Relaxed surfaces of PdGeS (Pca21)

Miller indices refer to the conventional cell with roughly a = 5.9 Å, b = 6.0 Å, c = 5.9 Å. A slab's termination, or an adsorbate's site, needn't be the most stable one. Unless it was free, the lattice is the bulk crystal's, which may come from another functional.

A (100) slab (8 Ge, 8 Pd and 8 S atoms), relaxed in RPBE:
24
Lattice="5.9706 0 0 0 6.0574 0 0 0 24.6707" pbc="T T F"
S 3.632 0.787 7.022
Ge 5.123 3.704 7.581
Pd 2.964 4.605 7.837
Pd 5.9 1.444 7.937
S 0.696 5.248 8.223
Ge 2.362 2.197 8.383
S 3.698 5.273 10.186
Ge 5.333 2.27 10.275
Pd 3.029 1.522 10.821
Pd 0.036 4.591 10.846
S 0.741 0.847 11.491
Ge 2.373 3.858 11.47
S 3.726 0.847 13.179
Ge 5.359 3.858 13.201
Pd 3.021 4.591 13.824
Pd 0.043 1.522 13.85
Ge 2.348 2.27 14.395
S 0.712 5.273 14.485
Ge 5.347 2.197 16.287
S 3.681 5.248 16.448
Pd 2.914 1.444 16.734
Pd 5.949 4.605 16.834
Ge 2.137 3.704 17.09
S 0.647 0.787 17.649

A (100) slab with O added as an adsorbate (16 Ge, 1 O, 16 Pd and 16 S atoms), relaxed in RPBE with the first 24 atoms held:
49
Lattice="5.9706 6.0574 0 -5.9706 6.0574 0 0 0 24.6707" pbc="T T F"
S -2.339 6.845 5.772
S 3.632 6.845 5.772
Ge -0.848 3.704 6.331
Ge -0.848 9.761 6.331
Pd -3.007 4.605 6.587
Pd 2.964 4.605 6.587
Pd -0.071 1.444 6.687
Pd -0.071 7.501 6.687
S 0.696 5.248 6.973
S 0.696 11.306 6.973
Ge -3.609 8.254 7.133
Ge 2.362 8.254 7.133
S -2.273 5.273 8.936
S 3.698 5.273 8.936
Ge -0.637 2.27 9.025
Ge -0.637 8.327 9.025
Pd 0.036 4.591 9.596
Pd -2.942 7.579 9.571
Pd 3.029 7.579 9.571
Pd 0.036 10.648 9.596
S 0.741 0.847 10.241
Ge -3.597 3.858 10.22
Ge 2.373 3.858 10.22
S 0.741 6.904 10.241
S -2.234 6.944 11.94
S 3.758 6.922 11.898
Ge -0.587 3.932 11.975
Ge -0.63 9.91 11.959
Pd 3.018 4.643 12.482
Pd 0.074 1.576 12.567
Pd -2.955 4.618 12.609
Pd 0.074 7.588 12.659
Ge -3.612 8.413 13.143
Ge 2.464 8.347 13.186
S 0.789 5.312 13.308
S 0.663 11.317 13.305
O 3.51 7.992 14.739
Ge -0.615 2.391 14.865
Ge -0.83 8.32 15.002
S -2.562 5.148 15.127
Pd -3.28 7.559 15.418
Pd -0.397 10.807 15.415
Pd -0.219 4.722 15.672
Pd 1.854 7.708 16.012
Ge 2.03 3.79 16.084
S 0.371 0.925 16.335
Ge 1.801 10.087 16.578
S -0.171 6.954 16.791
S 3.778 4.813 16.967

A (100) slab with O added as an adsorbate (16 Ge, 1 O, 16 Pd and 16 S atoms), relaxed in RPBE with the first 24 atoms held:
49
Lattice="5.9706 6.0574 0 -5.9706 6.0574 0 0 0 24.6707" pbc="T T F"
S -2.339 6.845 5.772
S 3.632 6.845 5.772
Ge -0.848 3.704 6.331
Ge -0.848 9.761 6.331
Pd -3.007 4.605 6.587
Pd 2.964 4.605 6.587
Pd -0.071 1.444 6.687
Pd -0.071 7.501 6.687
S 0.696 5.248 6.973
S 0.696 11.306 6.973
Ge -3.609 8.254 7.133
Ge 2.362 8.254 7.133
S -2.273 5.273 8.936
S 3.698 5.273 8.936
Ge -0.637 2.27 9.025
Ge -0.637 8.327 9.025
Pd 0.036 4.591 9.596
Pd -2.942 7.579 9.571
Pd 3.029 7.579 9.571
Pd 0.036 10.648 9.596
S 0.741 0.847 10.241
Ge -3.597 3.858 10.22
Ge 2.373 3.858 10.22
S 0.741 6.904 10.241
Ge -0.618 3.852 11.941
S -2.25 6.914 11.924
S 3.714 6.903 11.924
Ge -0.625 9.914 11.945
Pd 0.049 1.522 12.593
Pd -2.946 4.594 12.577
Pd 3.027 4.604 12.606
Pd 0.028 7.583 12.604
Ge 2.336 8.33 13.138
Ge -3.625 8.339 13.165
S 0.707 11.334 13.219
S 0.693 5.252 13.265
Ge -0.55 2.231 15.003
Ge -0.607 8.306 15
S -2.233 5.282 15.114
S 3.675 5.263 15.134
Pd 0.133 4.636 15.529
Pd -3.016 7.501 15.476
Pd 2.982 7.563 15.46
Pd -0.012 10.707 15.536
Ge 2.176 9.825 15.785
Ge 2.302 3.661 16.152
S 0.731 6.921 16.283
S 0.677 0.809 16.363
O 1.214 4.068 17.443

A (100) slab with O added as an adsorbate (16 Ge, 1 O, 16 Pd and 16 S atoms), relaxed in RPBE with the first 24 atoms held:
49
Lattice="5.9706 6.0574 0 -5.9706 6.0574 0 0 0 24.6707" pbc="T T F"
S -2.339 6.845 5.772
S 3.632 6.845 5.772
Ge -0.848 3.704 6.331
Ge -0.848 9.761 6.331
Pd -3.007 4.605 6.587
Pd 2.964 4.605 6.587
Pd -0.071 1.444 6.687
Pd -0.071 7.501 6.687
S 0.696 5.248 6.973
S 0.696 11.306 6.973
Ge -3.609 8.254 7.133
Ge 2.362 8.254 7.133
S -2.273 5.273 8.936
S 3.698 5.273 8.936
Ge -0.637 2.27 9.025
Ge -0.637 8.327 9.025
Pd 0.036 4.591 9.596
Pd -2.942 7.579 9.571
Pd 3.029 7.579 9.571
Pd 0.036 10.648 9.596
S 0.741 0.847 10.241
Ge -3.597 3.858 10.22
Ge 2.373 3.858 10.22
S 0.741 6.904 10.241
S -2.265 6.931 11.918
S 3.725 6.93 11.898
Ge -0.588 3.891 11.976
Ge -0.625 9.887 11.971
Pd 0.039 7.54 12.508
Pd 0.05 1.556 12.587
Pd -2.929 4.598 12.584
Pd 3.011 4.614 12.563
Ge 2.307 8.313 13.097
Ge -3.604 8.35 13.221
S 0.732 11.331 13.201
S 0.72 5.304 13.29
Ge -0.637 2.243 14.999
S 3.664 5.27 14.988
S -2.202 5.234 15.155
Pd -3.124 7.439 15.441
Pd 2.859 7.53 15.453
Pd -0.018 10.775 15.574
Pd 0.046 4.605 15.717
Ge 2.146 9.804 15.747
Ge -0.922 8.513 15.979
Ge 2.351 3.705 16.185
S 0.596 0.859 16.359
S 0.682 6.869 16.63
O -2.257 9.092 17.284

A (100) slab with O added as an adsorbate (16 Ge, 1 O, 16 Pd and 16 S atoms), relaxed in RPBE with the first 24 atoms held:
49
Lattice="5.9706 6.0574 0 -5.9706 6.0574 0 0 0 24.6707" pbc="T T F"
S -2.339 6.845 5.772
S 3.632 6.845 5.772
Ge -0.848 3.704 6.331
Ge -0.848 9.761 6.331
Pd -3.007 4.605 6.587
Pd 2.964 4.605 6.587
Pd -0.071 1.444 6.687
Pd -0.071 7.501 6.687
S 0.696 5.248 6.973
S 0.696 11.306 6.973
Ge -3.609 8.254 7.133
Ge 2.362 8.254 7.133
S -2.273 5.273 8.936
S 3.698 5.273 8.936
Ge -0.637 2.27 9.025
Ge -0.637 8.327 9.025
Pd 0.036 4.591 9.596
Pd -2.942 7.579 9.571
Pd 3.029 7.579 9.571
Pd 0.036 10.648 9.596
S 0.741 0.847 10.241
Ge -3.597 3.858 10.22
Ge 2.373 3.858 10.22
S 0.741 6.904 10.241
S -2.242 6.907 11.912
S 3.713 6.908 11.932
Ge -0.619 9.918 11.919
Ge -0.611 3.865 11.951
Pd 0.027 1.525 12.587
Pd -2.943 4.585 12.575
Pd 3.017 4.601 12.566
Pd 0.059 7.582 12.628
Ge -3.659 8.334 13.075
Ge 2.367 8.323 13.219
S 0.711 11.325 13.216
S 0.724 5.291 13.256
Ge -0.777 8.461 14.913
Ge -0.634 2.226 15.009
S -2.257 5.249 15.102
S 3.717 5.259 15.298
Pd -3.07 7.516 15.392
Pd 2.938 7.502 15.537
Pd 0.049 10.748 15.512
Pd 0.017 4.592 15.6
Ge 2.165 3.685 15.79
Ge 2.198 9.792 15.928
S 0.69 0.828 16.357
O -0.264 7.678 16.597
S 0.961 6.596 16.708

A (100) slab with O added as an adsorbate (16 Ge, 1 O, 16 Pd and 16 S atoms), relaxed in RPBE with the first 24 atoms held:
49
Lattice="5.9706 6.0574 0 -5.9706 6.0574 0 0 0 24.6707" pbc="T T F"
S -2.339 6.845 5.772
S 3.632 6.845 5.772
Ge -0.848 3.704 6.331
Ge -0.848 9.761 6.331
Pd -3.007 4.605 6.587
Pd 2.964 4.605 6.587
Pd -0.071 1.444 6.687
Pd -0.071 7.501 6.687
S 0.696 5.248 6.973
S 0.696 11.306 6.973
Ge -3.609 8.254 7.133
Ge 2.362 8.254 7.133
S -2.273 5.273 8.936
S 3.698 5.273 8.936
Ge -0.637 2.27 9.025
Ge -0.637 8.327 9.025
Pd 0.036 4.591 9.596
Pd -2.942 7.579 9.571
Pd 3.029 7.579 9.571
Pd 0.036 10.648 9.596
S 0.741 0.847 10.241
Ge -3.597 3.858 10.22
Ge 2.373 3.858 10.22
S 0.741 6.904 10.241
Ge -0.613 3.865 11.945
S -2.25 6.921 11.917
S 3.731 6.924 11.922
Ge -0.615 9.934 11.953
Pd 0.038 1.532 12.631
Pd -2.946 4.613 12.564
Pd 3.012 4.6 12.562
Pd 0.048 7.587 12.573
Ge 2.34 8.361 13.115
S 0.706 5.274 13.225
Ge -3.595 8.33 13.195
S 0.717 11.352 13.266
Ge -0.763 2.244 15.016
Ge -0.572 8.3 14.959
S -2.326 5.279 15.143
S 3.598 5.32 15.13
Pd -2.919 7.609 15.513
Pd 2.811 7.571 15.466
Pd -0.066 4.603 15.582
Pd -0.117 10.72 15.605
Ge 2.116 3.745 15.867
Ge 2.072 9.85 15.87
S 0.583 6.866 16.387
S 0.034 0.722 16.741
O -4.498 7.26 17.166

A (100) slab (16 Ge, 16 Pd and 16 S atoms), relaxed in RPBE with the first 24 atoms held:
48
Lattice="5.9706 6.0574 0 -5.9706 6.0574 0 0 0 24.6707" pbc="T T F"
S -2.339 6.845 5.772
S 3.632 6.845 5.772
Ge -0.848 3.704 6.331
Ge -0.848 9.761 6.331
Pd -3.007 4.605 6.587
Pd 2.964 4.605 6.587
Pd -0.071 1.444 6.687
Pd -0.071 7.501 6.687
S 0.696 5.248 6.973
S 0.696 11.306 6.973
Ge -3.609 8.254 7.133
Ge 2.362 8.254 7.133
S -2.273 5.273 8.936
S 3.698 5.273 8.936
Ge -0.637 2.27 9.025
Ge -0.637 8.327 9.025
Pd 0.036 4.591 9.596
Pd -2.942 7.579 9.571
Pd 3.029 7.579 9.571
Pd 0.036 10.648 9.596
S 0.741 0.847 10.241
Ge -3.597 3.858 10.22
Ge 2.373 3.858 10.22
S 0.741 6.904 10.241
S -2.244 6.953 11.908
Ge -0.618 9.939 11.946
Ge -0.604 3.896 11.964
S 3.731 6.966 12.008
Pd 3.029 4.658 12.481
Pd 0.044 1.579 12.642
Pd -2.932 4.625 12.589
Pd 0.068 7.625 12.577
Ge -3.618 8.416 13.097
S 0.795 5.322 13.222
Ge 2.358 8.382 13.283
S 0.729 11.333 13.283
Ge -0.632 8.409 14.905
Ge -0.655 2.333 15.052
S -2.31 5.328 15.059
Pd -3.012 7.686 15.409
Pd -0.049 10.859 15.443
Pd 0.001 4.75 15.523
Pd 2.933 7.609 15.59
Ge 2.213 3.917 15.961
Ge -3.807 3.87 16.176
S 0.741 0.976 16.317
S 0.6 7.05 16.336
S 3.819 5.366 16.564
